Relaxed surfaces of SiWLi2N4 (I-42m)

Miller indices refer to the conventional cell with roughly a = 4.3 Å, c = 9.5 Å. A slab's termination, or an adsorbate's site, needn't be the most stable one. Unless it was free, the lattice is the bulk crystal's, which may come from another functional.

A (001) slab (6 Li, 12 N, 3 Si and 3 W atoms), relaxed in r2SCAN+rVV10:
24
Lattice="4.3046 0 0 0 4.3046 0 0 0 28.7358" pbc="T T F"
Li 0 2.152 7.618
N 3.276 1.039 8.714
N 1.028 3.266 8.714
Si 0 0 9.703
W 2.152 2.152 9.702
N 1.035 1.025 10.689
N 3.269 3.28 10.689
Li 2.152 0 12.036
Li 0 2.152 12.033
N 3.184 1.121 13.381
N 1.12 3.184 13.381
W 0 0 14.368
Si 2.152 2.152 14.368
N 1.12 1.121 15.354
N 3.184 3.184 15.354
Li 2.152 0 16.7
Li 0 2.152 16.703
N 3.269 1.025 18.047
N 1.035 3.28 18.047
Si 0 0 19.033
W 2.152 2.152 19.034
N 1.028 1.039 20.022
N 3.276 3.266 20.022
Li 0 2.152 21.118

A (110) slab (8 Li, 16 N, 4 Si and 4 W atoms), relaxed in r2SCAN+rVV10:
32
Lattice="5.5704 0 0 -2.244 5.0984 0 0 0 26.9152" pbc="T T F"
Li 4.713 1.727 7.457
N 0.877 1.236 8.155
N 3.787 3.158 8.235
W 2.017 2.755 8.756
N 1.728 4.608 8.794
Si -1.996 4.859 8.831
Li 2.724 0.229 10.305
Li 4.268 2.766 10.382
N 2.307 2.293 10.508
N -1.434 4.75 10.476
W 5.436 0.268 11.932
N -0.131 2.144 11.871
Si 1.469 2.855 11.922
N 1.488 4.604 11.907
N 2.301 2.316 13.37
Li 2.62 0.291 13.462
Li 4.283 2.84 13.453
N -1.606 4.866 13.546
Si 5.376 0.305 14.993
N -0.175 2.054 15.008
W 1.529 2.818 14.983
N 1.532 4.693 15.044
N 2.473 2.201 16.439
N -1.601 4.842 16.407
Li 2.605 0.217 16.533
Li -1.184 2.778 16.611
N 0.065 2.059 18.121
Si 1.911 2.31 18.084
W 0.354 0.206 18.159
N 2.123 0.609 18.68
N 2.541 3.785 18.76
Li 0.806 4.277 19.458

A (112) slab (8 Li, 16 N, 4 Si and 4 W atoms), relaxed in r2SCAN+rVV10 with the first 12 atoms held:
32
Lattice="5.5704 0 0 0 6.0876 0 0 0 25.0422" pbc="T T F"
Si 0 0 10.707
Li 2.785 1.522 10.707
W 0 3.044 10.707
Li 2.785 4.566 10.707
N 0.029 0 12.468
N 5.531 3.044 12.574
N 3.081 1.585 12.718
N 3.081 4.503 12.718
W 3.907 0 13.257
Li 1.122 1.522 13.257
Si 3.907 3.044 13.257
Li 1.122 4.566 13.257
N 1.018 1.612 7.512
N 1.018 4.476 7.512
N 3.503 0 7.803
Li 4.7 1.38 8.079
Li 4.7 4.708 8.079
W 1.802 0 8.151
Si 1.381 3.044 8.227
N 1.715 3.044 9.917
N 1.594 0 10.046
N 4.747 1.475 10.158
N 4.747 4.612 10.158
N 4.044 3.044 14.934
N 3.868 0 15.145
Si 2.205 0 15.624
N 1.399 1.435 15.633
N 1.399 4.653 15.633
Li 4.985 1.594 15.973
W 2.459 3.044 15.976
Li 4.985 4.494 15.973
N 3.187 3.044 17.519
